Relaxed structures: amorphous SiO2/HfO2 with an oxide layer of 75% Ho and 25% B

Each slab has the added oxide between SiO2 below and HfO2 above. Learned potentials melted, quenched and relaxed it. DFT then relaxed only its middle, for up to 12 steps.

A slab (B2Hf24Ho6O108Si24), relaxed in r2SCAN:
164
Lattice="10.5 0 0 0 10.5 0 0 0 29" pbc="T T F"
O 0.8 4.905 5.209
O 2.121 7.28 5.193
O 3.674 9.359 5.498
O 4.831 1.484 5.603
O 0.813 2.128 5.555
O 10.127 7.461 5.564
O 3.021 3.514 5.67
Si 0.868 6.426 5.777
O 6.137 9.443 5.834
Si 1.425 3.586 5.958
O 0.05 10.174 5.967
Si 4.831 10.38 6.077
Si 3.241 7.932 6.165
O 5.405 4.219 6.343
O 4.287 6.705 6.349
Si 4.372 2.923 6.358
Si 9.913 8.779 6.518
O 6.742 6.724 6.586
Si 0.687 0.964 6.704
O 8.355 8.876 6.748
Si 6.857 8.357 6.83
Si 5.452 5.758 6.956
O 2.126 0.716 7.447
O 1.055 6.288 7.396
O 1.073 3.748 7.533
O 2.691 8.242 7.682
O 4.603 10.493 7.669
O 10.264 1.556 7.928
O 4.023 2.496 7.901
O 0.096 8.623 7.98
Si 3.498 0.993 8.299
Si 1.317 7.613 8.286
O 6.269 8.581 8.316
O 5.309 5.519 8.563
Si 0.381 2.865 8.687
O 9.68 3.639 9.377
O 7.317 4.338 9.405
O 1.409 7.175 9.809
O 3.471 0.786 9.885
O 1.368 2.483 9.921
Si 6.226 5.394 9.865
Si 6.56 8.348 9.903
Si 8.29 3.31 10.113
O 6.946 6.806 10.112
O 7.691 1.852 10.247
O 7.839 9.147 10.597
O 5.188 8.656 10.724
O 5.504 4.935 11.216
Si 1.407 7.787 11.303
O 2.534 9.004 11.286
Si 3.579 1.312 11.402
O 10.455 8.582 11.447
Si 0.911 2.233 11.45
O 4.083 2.812 11.464
O 8.588 3.719 11.71
O 10.175 1.265 11.755
Si 8.866 8.702 11.811
Si 4.077 9.041 11.824
O 2.109 1.335 12.141
O 4.369 0.141 12.225
Ho 8.045 1.402 12.287
O 0.684 3.602 12.281
Si 4.913 3.928 12.335
O 1.793 6.722 12.398
O 8.284 7.328 12.417
Si 9.707 3.924 12.889
O 6.096 2.923 12.964
O 8.818 9.828 12.988
O 4.092 8.317 13.251
O 4.12 4.748 13.431
O 9.747 5.421 13.428
Ho 0.559 0.022 13.524
Si 8.547 6.459 13.742
O 9.226 2.846 13.994
O 6.992 0.809 14.134
Ho 3.076 6.526 14.091
O 0.759 8.544 14.202
O 7.239 5.743 14.253
Si 5.981 2.06 14.392
O 4.524 1.639 14.781
B 0.19 7.515 14.812
O 9.255 7.46 14.866
Ho 4.048 10.061 14.893
O 1.962 0.268 15.24
O 9.841 0.609 15.234
O 6.093 8.748 15.163
O 6.789 2.996 15.448
Ho 8.064 9.604 15.361
O 0.972 6.613 15.497
O 3.362 8.002 15.93
Hf 8.754 2.307 15.994
Hf 6.698 4.962 16.023
O 4.854 5.877 16.154
O 7.589 0.788 16.74
Hf 5.303 7.859 16.703
O 8.643 4.219 16.814
Hf 0.761 0.352 16.867
O 7.42 6.501 17.09
O 4.663 10.103 17.096
Hf 1.662 7.598 17.197
O 9.916 9.364 17.313
O 10.074 1.885 17.464
O 5.924 4.133 17.74
O 2.793 3.701 17.803
O 6.78 8.899 17.836
O 2.098 9.472 17.833
Hf 4.11 5.127 18.141
O 2.025 1.534 18.287
Hf 8.785 5.701 18.306
O 2.596 6.416 18.255
O 10.414 6.973 18.347
Hf 6.7 0.377 18.449
B 1.907 2.966 18.501
Hf 3.598 0.17 18.608
O 5.115 6.962 18.637
O 5.152 1.635 18.879
O 7.803 1.869 19.268
O 0.943 3.42 19.344
Hf 9.673 8.723 19.275
Hf 6.317 3.29 19.479
O 8.202 7.191 19.622
Hf 6.4 8.02 19.616
Ho 9.996 1.843 19.707
O 7.983 4.542 19.786
O 4.865 9.679 19.823
O 0.442 10.161 19.849
O 4.667 4.495 19.948
O 7.95 9.792 19.866
O 2.769 3.262 21.556
O 6.267 3.264 21.558
O 9.768 3.259 21.56
O 2.769 8.51 21.572
O 6.267 8.512 21.572
O 9.768 8.508 21.57
O 2.769 0.536 21.759
O 6.272 0.537 21.761
O 9.769 0.531 21.764
O 2.768 5.789 21.756
O 6.274 5.788 21.761
O 9.771 5.787 21.757
Hf 1.019 4.674 22.042
Hf 4.52 4.676 22.042
Hf 8.021 4.674 22.045
Hf 1.02 9.922 22.055
Hf 4.519 9.924 22.055
Hf 8.018 9.922 22.057
Hf 2.77 2.013 23.141
Hf 6.27 2.012 23.142
Hf 9.77 2.008 23.143
Hf 2.77 7.255 23.151
Hf 6.271 7.257 23.153
Hf 9.771 7.255 23.151
O 1.022 3.303 23.512
O 4.516 3.304 23.512
O 8.015 3.301 23.514
O 1.02 8.55 23.527
O 4.518 8.55 23.527
O 8.015 8.549 23.528
O 1.02 0.864 23.573
O 4.52 0.865 23.572
O 8.02 0.863 23.577
O 1.019 6.108 23.572
O 4.519 6.109 23.571
O 8.025 6.108 23.575

A slab (B2Hf24Ho6O108Si24), relaxed in r2SCAN:
164
Lattice="10.5 0 0 0 10.5 0 0 0 29" pbc="T T F"
O 8.537 1.519 5.345
O 7.318 6.586 5.447
O 7.627 9.33 5.381
O 8.149 4.062 5.62
O 9.685 7.836 5.577
O 0.241 3.421 5.688
O 1.026 5.926 5.851
Si 9.214 2.897 6.004
O 5.529 4.662 5.992
Si 8.112 7.9 6.011
Si 7.677 0.293 6.076
O 2.837 4.144 6.239
Si 7.079 5.138 6.181
Si 0.442 7.311 6.43
O 6.146 0.677 6.509
Si 1.261 4.443 6.489
O 1.574 8.473 6.696
Si 4.309 4.074 6.918
O 4.557 2.524 7.23
O 8.451 0.153 7.494
O 9.367 2.627 7.602
O 7.882 7.853 7.632
Si 5.653 1.527 7.829
O 7.405 5.312 7.773
O 10.353 6.924 7.881
O 3.285 7.091 7.993
O 0.984 4.418 8.109
Si 2.449 8.462 8.079
Si 8.473 1.536 8.362
O 7.002 2.208 8.432
O 4.376 4.827 8.352
O 3.362 9.729 8.427
Si 7.291 6.694 8.621
O 5.745 7.101 8.77
Si 4.351 6.326 8.928
O 5.19 0.75 9.131
Si 9.7 7.519 9.292
O 9.577 9.113 9.257
O 0.867 0.556 9.455
O 1.668 8.244 9.48
O 2.312 2.922 9.748
Si 1.329 4.252 9.666
O 8.307 6.761 9.82
Si 4.17 10.207 9.759
O 8.93 1.104 9.857
Si 10.006 10.393 10.15
O 1.912 5.662 10.192
Si 1.879 1.46 10.325
O 4.224 6.323 10.531
O 4.962 9.12 10.615
O 3.151 0.542 10.719
O 0.145 3.895 10.731
O 10.382 7.109 10.73
Si 1.512 7.173 10.702
O 1.121 1.705 11.74
O 10.194 9.917 11.668
Si 4.672 6.097 12.076
O 1.98 7.821 12.057
Si 5.733 8.974 12.081
O 7.303 9.108 12.091
Si 0.416 3.146 12.169
O 5.499 4.702 12.274
O 5.422 7.442 12.593
O 9.427 2.788 12.754
Ho 9.121 8.079 12.795
O 3.378 5.865 13.022
O 4.926 10.111 12.95
Ho 7.111 3.17 13.08
O 1.43 3.754 13.234
Ho 1.319 10.169 13.249
O 10.101 6.031 13.349
O 5.295 2.16 13.636
Ho 3.754 3.84 13.661
B 9.307 1.719 13.797
Si 4.466 0.814 13.931
O 2.916 1.34 13.928
Ho 1.656 6.896 14.023
O 0.22 8.579 14.031
O 8.05 1.48 14.092
O 10.497 1.253 14.295
O 7.759 4.697 14.331
O 2.819 8.843 14.418
Si 9.134 5.581 14.575
O 8.238 6.994 14.784
O 5.202 4.642 15.246
O 4.635 0.118 15.433
Ho 1.302 2.726 15.412
O 2.68 4.358 15.466
O 10.059 4.71 15.627
Hf 6.49 6.087 15.622
Si 3.902 9.099 15.553
O 4.938 7.846 15.732
O 2.926 2.338 17.028
Hf 3.985 4.31 17.018
O 7.774 5.465 17.022
O 3.158 9.307 17.019
O 2.911 6.252 17.273
O 8.262 9.851 17.333
O 0.562 10.101 17.294
O 0.34 2.634 17.357
O 8.331 2.56 17.391
O 5.427 2.657 17.433
O 5.431 6.016 17.467
Hf 4.454 0.883 17.67
Hf 9.473 4.273 17.662
O 5.486 9.569 17.736
Hf 9.479 0.817 17.796
O 10.293 6.309 17.948
Hf 4.358 7.751 17.919
B 9.718 7.339 18.679
O 2.889 4.281 18.824
Hf 1.657 9.663 18.817
Hf 1.751 2.551 18.891
Hf 6.937 2.629 18.93
Hf 1.734 6.041 18.906
O 8.395 7.573 18.888
Hf 7.123 9.601 18.898
O 2.944 0.762 19.014
Hf 6.927 5.894 18.951
O 2.81 7.869 19.208
O 5.664 0.934 19.348
O 8.172 0.867 19.349
O 0.438 4.275 19.32
O 8.238 4.346 19.262
O 0.396 0.894 19.43
O 5.706 4.324 19.44
O 5.791 7.718 19.396
O 0.232 8.013 19.375
O 6.835 2.592 21.05
O 6.833 9.603 21.048
O 1.588 2.587 21.071
O 1.586 6.092 21.073
O 6.833 6.096 21.052
O 1.588 9.594 21.072
O 4.306 2.594 21.254
O 9.56 2.589 21.258
O 4.304 6.096 21.25
O 9.561 6.093 21.261
O 4.304 9.595 21.252
O 9.56 9.592 21.256
Hf 5.423 0.845 21.533
Hf 5.422 4.346 21.534
Hf 5.421 7.847 21.531
Hf 0.178 0.841 21.553
Hf 0.175 4.341 21.555
Hf 0.177 7.843 21.555
Hf 8.083 2.59 22.639
Hf 8.084 6.094 22.64
Hf 8.084 9.594 22.637
Hf 2.842 2.591 22.652
Hf 2.843 6.093 22.653
Hf 2.843 9.593 22.653
O 1.547 0.845 23.03
O 6.791 0.85 23.009
O 1.546 4.343 23.029
O 6.79 4.347 23.007
O 1.547 7.844 23.03
O 6.791 7.852 23.002
O 3.992 0.842 23.07
O 9.233 0.84 23.072
O 3.99 4.345 23.068
O 9.23 4.34 23.071
O 3.991 7.843 23.069
O 9.231 7.844 23.073

A slab (B2Hf24Ho6O108Si24), relaxed in r2SCAN:
164
Lattice="10.5 0 0 0 10.5 0 0 0 29" pbc="T T F"
O 0.289 7.352 5.39
O 8.168 8.371 5.388
O 7.539 0.433 5.548
O 5.524 9.154 5.519
O 8.546 5.795 5.597
O 2.95 8.216 5.595
O 7.878 3.098 5.924
Si 9.219 7.242 5.923
Si 7.068 9.426 5.99
Si 4.06 9.236 6.249
O 3.415 0.221 6.25
O 9.895 1.526 6.317
O 10.325 4.081 6.295
Si 1.636 7.568 6.316
Si 8.265 1.59 6.425
O 1.94 2.366 6.443
Si 8.732 4.411 6.416
Si 0.412 2.685 6.86
O 2.099 6.208 7.089
Si 2.875 1.327 7.294
O 9.375 7.399 7.54
O 1.203 8.597 7.506
O 7.112 9.356 7.622
O 4.313 8.902 7.8
O 4.19 2.051 7.94
O 7.849 1.303 8.004
O 8.316 4.594 7.96
Si 10.303 8.498 8.303
O 9.588 9.929 8.254
O 1.874 0.763 8.484
O 0.317 2.795 8.488
O 5.764 4.244 8.489
O 3.12 4.274 8.514
Si 2.657 5.803 8.563
Si 8.041 10.284 8.589
Si 4.426 3.384 8.842
O 3.954 6.67 9.019
Si 7.218 4.485 9.126
Si 4.021 8.273 9.231
Si 0.981 1.713 9.55
O 1.59 6.132 9.751
O 10.497 8.151 9.874
O 2.579 8.63 9.887
O 7.177 5.82 10.03
O 7.518 3.243 10.143
O 7.703 9.88 10.114
O 10.118 1.015 10.154
O 5.129 8.851 10.247
O 4.603 2.963 10.356
Si 1.42 7.617 10.411
O 1.835 2.195 10.882
O 4.725 0.654 11.599
Si 7.298 6.083 11.639
Si 7.855 9.111 11.566
Si 9.669 0.904 11.693
Si 7.63 3.248 11.75
O 8.093 7.519 11.67
Si 5.028 9.561 11.707
Si 4.726 2.246 11.765
O 1.502 7.68 12.017
O 8.642 2.067 12.154
O 8.126 4.728 12.217
O 9.107 9.944 12.202
O 6.13 2.891 12.432
O 5.932 6.043 12.448
O 6.495 9.452 12.38
O 0.522 0.93 12.517
O 3.916 8.759 12.523
Si 1.849 2.084 12.658
O 3.571 2.905 12.696
Si 2.76 7.771 13.061
O 2.57 0.826 13.542
O 1.087 3.195 13.547
O 3.274 6.311 13.486
Ho 4.671 4.777 13.605
Ho 0.525 9.837 14.104
O 2.213 8.367 14.437
O 9.889 8.061 14.504
B 2.946 0.633 14.903
O 9.918 1.033 14.988
O 8.008 2.344 14.988
Ho 10.036 3.353 15.08
O 4.232 0.859 15.288
B 8.601 1.094 15.251
O 1.907 0.152 15.664
O 4.464 5.062 15.718
O 7.808 0.13 15.821
O 8.648 5.137 15.767
Ho 2.955 6.745 15.795
Ho 6.117 1.66 15.874
O 1.018 5.718 15.906
Hf 9.807 6.792 15.917
O 10.146 3.319 17.314
O 9.649 8.366 17.321
O 6.326 3.303 17.362
O 3.18 8.462 17.425
O 2.875 3.435 17.649
O 6.431 5.856 17.722
O 6.353 8.664 17.685
Ho 1.27 9.994 17.717
O 9.811 0.544 17.761
O 6.266 0.676 17.76
Hf 8.096 4.68 17.812
O 2.913 5.902 17.793
O 3.111 0.63 17.917
Hf 4.656 4.62 17.858
O 9.872 5.845 17.918
Hf 8.119 9.864 17.91
Hf 1.193 4.617 18.029
Hf 4.654 9.806 18.169
Hf 9.944 1.968 19.163
Hf 2.905 2.071 19.245
O 8.196 3.163 19.173
Hf 6.419 7.253 19.225
O 1.149 8.376 19.221
Hf 6.408 2.056 19.266
Hf 2.904 7.303 19.258
Hf 9.895 7.334 19.276
O 4.713 3.191 19.374
O 8.19 8.455 19.435
O 1.096 3.2 19.459
O 8.087 0.642 19.637
O 4.677 5.892 19.61
O 8.099 5.889 19.648
O 4.624 8.434 19.61
O 1.156 0.709 19.65
O 1.201 5.885 19.692
O 4.756 0.652 19.766
O 2.913 1.808 21.349
O 6.409 1.805 21.347
O 9.912 1.803 21.347
O 2.905 7.056 21.343
O 6.412 7.053 21.345
O 9.915 7.053 21.345
O 2.911 4.53 21.538
O 6.412 4.528 21.539
O 9.912 4.525 21.534
O 2.912 9.782 21.54
O 6.412 9.778 21.537
O 9.912 9.777 21.536
Hf 1.163 0.398 21.83
Hf 4.663 0.398 21.831
Hf 8.162 0.395 21.829
Hf 1.161 5.647 21.827
Hf 4.662 5.645 21.826
Hf 8.164 5.645 21.828
Hf 2.911 3.062 22.931
Hf 6.412 3.06 22.93
Hf 9.912 3.061 22.929
Hf 2.91 8.31 22.927
Hf 6.411 8.31 22.927
Hf 9.912 8.31 22.928
O 1.162 1.77 23.303
O 4.662 1.771 23.304
O 8.161 1.769 23.299
O 1.161 7.019 23.301
O 4.658 7.02 23.294
O 8.164 7.019 23.297
O 1.159 4.212 23.356
O 4.661 4.212 23.357
O 8.163 4.211 23.357
O 1.161 9.461 23.357
O 4.662 9.46 23.357
O 8.161 9.46 23.356

A slab (B2Hf24Ho6O108Si24), relaxed in r2SCAN:
164
Lattice="10.5 0 0 0 10.5 0 0 0 29" pbc="T T F"
O 8.62 4.161 5.169
O 0.747 5.16 5.327
O 5.714 4.137 5.361
O 2.702 7.331 5.454
O 5.277 7.773 5.64
O 3.892 2.138 5.789
Si 7.195 4.681 5.839
O 7.341 6.293 5.778
Si 10.064 4.243 5.988
Si 2.022 5.938 6.043
O 3.81 9.864 5.966
O 3.202 4.806 6.077
Si 4.367 3.67 6.211
Si 3.845 8.242 6.208
O 0.061 2.708 6.337
O 7.486 8.92 6.426
Si 6.628 7.547 6.494
O 9.301 0.423 6.607
Si 3.911 0.792 6.747
O 9.757 8.275 7.34
Si 8.727 9.537 7.258
O 7.202 4.192 7.377
O 9.688 4.899 7.44
O 1.394 6.51 7.426
Si 9.943 1.676 7.462
O 5.21 1.019 7.742
O 2.667 0.768 7.757
O 4.679 3.568 7.801
O 3.847 7.892 7.812
O 6.277 7.185 8.061
Si 0.535 7.675 8.146
Si 8.517 4.153 8.297
O 8.979 2.593 8.413
O 1.433 8.998 8.39
O 0.371 0.977 8.593
Si 5.148 2.332 8.729
O 8.257 10.079 8.708
Si 1.675 0.043 8.794
Si 4.896 7.31 8.919
O 4.46 5.892 9.522
O 10.427 6.955 9.476
O 8.443 5.01 9.65
O 3.767 2.219 9.694
O 6.314 2.526 9.853
O 0.391 4.357 10.04
Si 9.913 5.603 10.185
O 5.07 8.351 10.154
O 10.386 9.471 10.332
Si 8.814 9.954 10.274
O 1.979 0.009 10.367
Ho 10.469 2.458 10.757
O 8.88 0.926 10.966
Si 4.487 5.387 11.074
B 0.962 9.858 11.051
Si 3.34 2.721 11.194
O 3.261 4.358 11.244
O 8.033 9.004 11.272
O 5.888 4.605 11.388
Si 6.108 2.98 11.483
O 1.933 2.178 11.78
O 9.567 5.911 11.767
Si 4.84 8.255 11.789
O 4.402 6.687 12.017
O 4.683 2.351 12.05
O 3.673 9.322 12.141
O 1.055 9.753 12.397
O 7.186 2.474 12.519
O 10.128 3.334 12.717
O 6.091 8.577 12.714
Ho 7.566 0.243 12.847
Si 10.018 4.912 13.049
Ho 7.861 7.41 13.075
Si 2.455 9.297 13.199
O 0.973 5.432 13.5
O 2.268 7.736 13.501
Ho 0.946 1.612 13.87
O 8.621 9.089 14.032
O 8.849 5.373 14.062
O 9.514 0.679 14.244
O 6.04 0.69 14.295
O 2.516 10.444 14.325
Si 1.601 6.606 14.416
O 6.044 4.53 14.732
B 9.314 9.95 14.85
Hf 5.907 2.545 15.035
O 7.067 7.105 15.151
O 0.489 7.367 15.266
O 4.443 8.396 15.311
O 3.955 2.283 15.423
O 2.684 5.845 15.359
O 1.091 2.622 15.636
Hf 7.627 5.209 15.697
Ho 4.414 10.47 15.716
O 9.669 9.604 16.123
O 7.649 3.183 16.157
Hf 5.643 7.574 16.49
O 5.893 1.423 16.876
Hf 2.513 2.44 16.857
Si 2.838 5.75 16.95
O 9.221 6.179 17.014
Hf 10.268 7.91 16.999
O 2.86 0.383 17.311
O 4.254 6.399 17.446
O 2.975 4.264 17.538
O 6.678 5.8 17.528
O 1.623 6.592 17.652
O 5.605 9.153 17.718
Hf 7.165 2.475 17.935
O 8.703 1.287 18.477
O 1.345 2.049 18.558
O 8.656 8.216 18.584
O 0.772 8.86 18.579
O 8.626 3.986 18.695
O 5.689 3.425 18.877
Hf 8.555 5.999 18.911
Hf 1.867 0.081 19.025
Hf 5.205 5.253 19.061
O 3.222 8.738 19.446
Hf 8.695 9.998 19.446
Ho 10.087 2.691 19.529
Hf 4.932 9.83 19.476
Hf 1.822 7.234 19.556
O 6.837 0.138 19.919
O 3.592 0.725 19.934
O 3.389 5.987 19.932
O 10.436 6.221 19.875
O 10.442 0.465 20.027
O 6.81 6.055 19.985
O 1.671 4.48 21.588
O 5.169 4.485 21.586
O 8.677 4.48 21.588
O 1.674 9.729 21.596
O 5.173 9.734 21.594
O 8.682 9.729 21.597
O 1.669 1.757 21.791
O 5.171 1.759 21.786
O 8.674 1.756 21.79
O 1.672 7.008 21.789
O 5.173 7.012 21.781
O 8.674 7.008 21.786
Hf 3.42 0.646 22.079
Hf 6.921 0.646 22.078
Hf 10.423 0.643 22.082
Hf 3.423 5.897 22.07
Hf 6.922 5.898 22.069
Hf 10.423 5.895 22.074
Hf 1.67 3.235 23.176
Hf 5.17 3.235 23.17
Hf 8.672 3.232 23.174
Hf 1.673 8.48 23.181
Hf 5.175 8.482 23.176
Hf 8.676 8.479 23.18
O 3.42 4.53 23.545
O 6.919 4.529 23.54
O 10.421 4.528 23.55
O 6.924 9.777 23.55
O 3.421 2.089 23.601
O 6.919 2.089 23.599
O 10.42 2.087 23.604
O 3.427 7.335 23.598
O 6.923 7.335 23.597
O 10.422 7.333 23.602
O 3.422 9.777 23.552
O 10.426 9.776 23.559

A slab (B2Hf24Ho6O108Si24), relaxed in r2SCAN:
164
Lattice="10.5 0 0 0 10.5 0 0 0 29" pbc="T T F"
O 6.755 5.609 5.432
O 3.919 6.022 5.422
O 9.316 6.219 5.439
O 10.026 8.776 5.438
O 8.464 3.611 5.606
O 1.366 6.71 5.604
O 8.96 0.891 5.821
Si 8.218 5.173 6.005
Si 10.4 7.28 6.006
O 2.693 2.35 6.119
Si 5.292 5.45 6.105
O 5.055 3.831 6.173
O 0.951 0.298 6.286
Si 9.948 10.167 6.288
Si 8.991 2.382 6.525
Si 2.692 6.386 6.456
O 4.995 1.237 6.813
Si 4.161 2.634 6.79
O 0.071 2.704 6.798
Si 1.38 1.749 6.884
O 3.12 7.67 7.35
O 5.299 9.043 7.424
O 2.547 5.173 7.549
O 5.401 6.365 7.472
O 8.339 5.241 7.624
O 10.437 7.407 7.637
O 9.418 9.768 7.787
Si 5.199 0.071 7.939
O 8.08 2.36 7.879
Si 4.609 7.704 8.007
O 3.86 3.095 8.312
O 1.715 1.569 8.447
O 6.625 0.3 8.647
Si 9.597 8.398 8.636
O 3.906 0.121 8.918
Si 3.162 4.442 8.877
O 8.208 7.57 8.906
Si 7.307 1.704 9.13
Si 8.342 5.941 9.065
Si 2.643 0.929 9.607
O 4.63 7.65 9.623
O 6.262 2.835 9.65
O 4.535 4.907 9.668
O 7.091 5.349 9.883
O 9.703 5.741 9.918
O 2.068 4.875 9.966
O 10.358 8.316 10.075
Si 5.922 4.304 10.247
O 8.212 1.223 10.377
O 2.024 10.222 10.489
O 2.721 2.167 10.7
Si 10.138 6.931 10.952
Si 4.669 7.551 11.237
O 0.295 3.241 11.302
Si 2.278 5.498 11.442
Si 7.633 0.542 11.742
O 1.012 6.465 11.692
O 3.67 6.326 11.806
O 3.978 8.881 11.791
O 7.861 9.443 11.772
Si 1.718 2.727 11.881
O 5.72 4.299 11.886
O 6.162 7.411 11.867
Si 2.662 9.812 11.929
O 8.911 7.112 11.985
O 6.154 0.908 12.159
O 8.023 4.11 12.428
O 2.519 4.163 12.395
Si 7.614 7.99 12.455
O 3.201 0.598 12.776
O 8.704 1.202 12.831
B 6.771 4.422 12.824
Hf 9.666 3.199 12.949
O 1.494 9.253 12.883
O 1.121 1.91 13.179
O 0.25 4.437 13.93
Ho 5.074 0.715 13.983
Ho 4.112 5.019 14.037
O 6.419 4.828 14.066
O 7.655 7.995 14.064
Hf 1.687 0.14 14.334
Si 8.66 0.966 14.487
O 4.317 2.728 14.597
O 9.954 0.04 14.727
O 2.339 6.507 14.825
O 3.697 9.772 14.821
O 8.874 2.515 14.949
O 4.915 6.766 14.949
O 7.176 0.527 14.957
B 3.148 2.76 15.302
Hf 0.783 5.421 15.458
O 9.567 6.354 15.496
Ho 9.602 8.467 15.546
O 2.417 1.653 15.695
O 2.629 3.966 15.7
Ho 6.924 6.543 15.672
Hf 3.539 8.012 15.694
O 1.421 9.21 15.755
Ho 7.224 2.567 16.575
O 6.366 4.67 16.904
O 5.304 8.528 16.931
O 7.928 8.224 16.96
O 5.636 1.087 17.215
O 0.447 4.377 17.225
O 8.306 0.865 17.374
Hf 1.51 2.626 17.435
O 0.572 0.847 17.482
O 2.728 7.747 17.539
O 10.43 8.161 17.521
Hf 6.841 9.864 17.622
Hf 1.501 9.431 17.794
O 3.104 2.555 18.422
O 8.245 3.4 18.412
O 3.164 10.16 18.643
O 8.244 5.982 18.8
Hf 9.574 0.843 18.932
Hf 4.486 1.216 18.902
Hf 9.817 4.611 18.939
Hf 6.553 4.679 18.854
Ho 4.369 8.111 18.878
Hf 9.182 7.815 18.974
O 8.285 9.658 19.151
O 0.275 2.732 19.298
O 5.69 9.901 19.345
O 5.737 2.858 19.42
O 5.606 6.338 19.409
O 0.201 6.357 19.466
O 0.332 9.793 19.468
O 4.365 1.07 21.072
O 9.616 1.075 21.069
O 4.369 4.571 21.072
O 9.619 4.576 21.071
O 4.371 8.076 21.075
O 9.622 8.068 21.072
O 1.64 1.069 21.265
O 6.89 1.071 21.268
O 1.644 4.571 21.267
O 6.894 4.571 21.266
O 1.649 8.069 21.266
O 6.896 8.069 21.268
Hf 0.526 2.82 21.553
Hf 5.776 2.821 21.556
Hf 0.528 6.321 21.556
Hf 5.78 6.32 21.556
Hf 0.529 9.818 21.552
Hf 5.777 9.819 21.557
Hf 3.111 1.069 22.654
Hf 8.361 1.071 22.654
Hf 3.112 4.568 22.656
Hf 8.363 4.571 22.655
Hf 3.115 8.069 22.657
Hf 8.365 8.069 22.656
O 4.403 2.82 23.024
O 9.653 2.823 23.022
O 4.406 6.318 23.025
O 9.657 6.32 23.028
O 4.406 9.821 23.03
O 9.655 9.822 23.02
O 1.962 2.818 23.082
O 7.213 2.822 23.083
O 1.965 6.32 23.086
O 7.216 6.32 23.085
O 1.964 9.818 23.081
O 7.215 9.819 23.082

A slab (B2Hf24Ho6O108Si24), relaxed in r2SCAN:
164
Lattice="10.5 0 0 0 10.5 0 0 0 29" pbc="T T F"
O 10.09 9.16 5.3
O 9.346 1.275 5.384
O 10.116 6.56 5.369
O 9.196 4.045 5.515
O 2.081 8.043 5.609
Si 0.441 7.893 5.881
O 7.469 5.895 6.05
Si 9.2 10.285 6.075
Si 9.087 5.543 6.16
O 4.703 9.292 6.199
O 7.614 9.796 6.172
Si 9.341 2.633 6.304
O 5.853 1.203 6.366
O 4.55 5.86 6.356
Si 3.198 8.731 6.681
Si 6.062 10.117 6.711
O 5.995 3.833 6.827
Si 6.083 5.442 6.823
O 0.166 2.857 7.207
Si 6.465 2.39 7.309
O 8.076 2.392 7.284
O 2.293 9.936 7.275
O 0.282 7.858 7.522
O 10.027 10.475 7.481
O 1.754 5.787 7.624
Si 3.392 6.002 7.557
O 9.614 5.577 7.737
O 3.493 7.612 7.834
Si 1.002 10.329 8.175
O 6.267 6.156 8.266
Si 0.398 6.431 8.333
O 6.15 9.936 8.327
O 3.85 4.76 8.527
Si 0.568 2.601 8.748
O 1.461 1.271 8.756
O 6.029 2.026 8.826
O 1.557 3.687 9.389
Si 6.289 0.585 9.523
O 1.183 9.394 9.545
O 9.819 2.331 9.736
Si 2.864 4.492 9.842
Si 6.615 6.123 9.822
O 10.429 6.91 9.771
O 7.776 0.641 10.129
O 3.643 8.327 10.217
O 2.176 5.907 10.317
O 8.203 5.789 10.414
O 6.157 7.543 10.417
O 6.125 4.749 10.535
O 5.172 0.436 10.672
Si 2.259 9.042 10.678
Si 8.831 1.669 10.876
Si 9.405 6.818 11.036
O 3.64 3.997 11.174
O 8.013 3.032 11.325
Si 4.803 7.845 11.259
Si 7.417 4.471 11.527
O 8.83 8.138 11.611
O 2.735 10.277 11.631
Si 1.471 6.307 11.74
O 1.659 7.955 11.804
Si 4.349 0.096 12.029
O 10.407 5.956 12.013
O 4.469 6.456 11.974
O 9.442 0.852 12.087
O 4.842 9.023 12.372
Si 3.85 5.025 12.455
O 7.419 5.258 12.862
O 2.317 5.515 12.854
O 4.357 1.014 13.287
Ho 8.939 9.549 13.256
O 4.517 4.536 13.796
Ho 2.478 8.92 13.929
O 0.053 8.473 14.188
O 7.246 2.851 14.289
O 7.218 9.054 14.53
O 1.904 0.209 14.734
Ho 6.868 4.927 14.923
B 6.423 2.296 15.136
O 0.832 4.953 15.068
O 2.181 7.178 15.116
O 4.228 9.199 15.231
B 10.072 4.492 15.329
O 9.103 5.531 15.323
O 8.841 0.268 15.435
O 6.234 0.938 15.438
Hf 0.22 6.922 15.398
Ho 3.786 1.028 15.453
Ho 3.383 5.395 15.562
O 5.389 6.45 15.647
Si 7.338 10.207 15.639
O 9.681 3.246 15.736
Ho 0.325 1.134 15.812
O 5.568 3.122 15.903
O 2.08 2.515 16.085
Hf 5.128 8.168 16.652
O 6.839 9.617 17.128
O 3.49 7.028 17.321
O 0.467 7.221 17.338
O 0.833 9.993 17.359
O 7.302 4.582 17.469
O 4.008 1.847 17.647
O 3.748 4.428 17.569
Hf 9.048 3.397 17.741
O 3.777 9.587 17.671
O 0.404 4.475 17.77
Hf 2.072 8.418 17.921
O 10.445 1.926 17.979
O 7.582 1.963 17.962
Hf 2.076 3.095 17.991
Hf 5.665 3.051 18.012
O 5.676 6.902 18.641
Hf 7.161 0.202 19.061
Hf 0.418 0.355 19.128
Hf 3.82 5.835 19.073
Hf 7.293 5.842 19.139
Hf 0.255 5.934 19.121
O 8.961 6.849 19.086
Hf 3.91 0.449 19.16
O 2.117 1.591 19.324
O 5.641 1.602 19.437
O 2.045 6.974 19.385
O 9.048 10.068 19.514
O 9.009 4.3 19.574
O 2.19 4.442 19.621
O 5.538 4.429 19.56
O 2.041 9.586 19.625
O 5.578 9.62 19.637
O 0.314 0.335 21.248
O 7.326 0.334 21.25
O 0.309 5.583 21.245
O 3.825 5.58 21.247
O 7.313 5.585 21.248
O 3.826 0.33 21.253
O 0.315 3.059 21.439
O 3.817 3.054 21.437
O 7.315 3.058 21.441
O 0.32 8.309 21.435
O 3.822 8.306 21.44
O 7.321 8.308 21.445
Hf 2.066 4.173 21.726
Hf 5.566 4.177 21.731
Hf 9.064 4.177 21.729
Hf 2.071 9.425 21.732
Hf 5.573 9.425 21.734
Hf 9.07 9.429 21.732
Hf 0.315 1.592 22.83
Hf 3.818 1.592 22.832
Hf 7.318 1.592 22.831
Hf 0.317 6.843 22.825
Hf 3.82 6.839 22.829
Hf 7.319 6.84 22.833
O 2.068 0.3 23.199
O 5.574 0.301 23.203
O 9.071 0.301 23.206
O 2.067 5.55 23.191
O 5.568 5.55 23.205
O 9.064 5.551 23.201
O 2.067 2.741 23.257
O 5.564 2.743 23.26
O 9.065 2.744 23.259
O 2.068 7.99 23.257
O 5.568 7.991 23.262
O 9.073 7.992 23.259
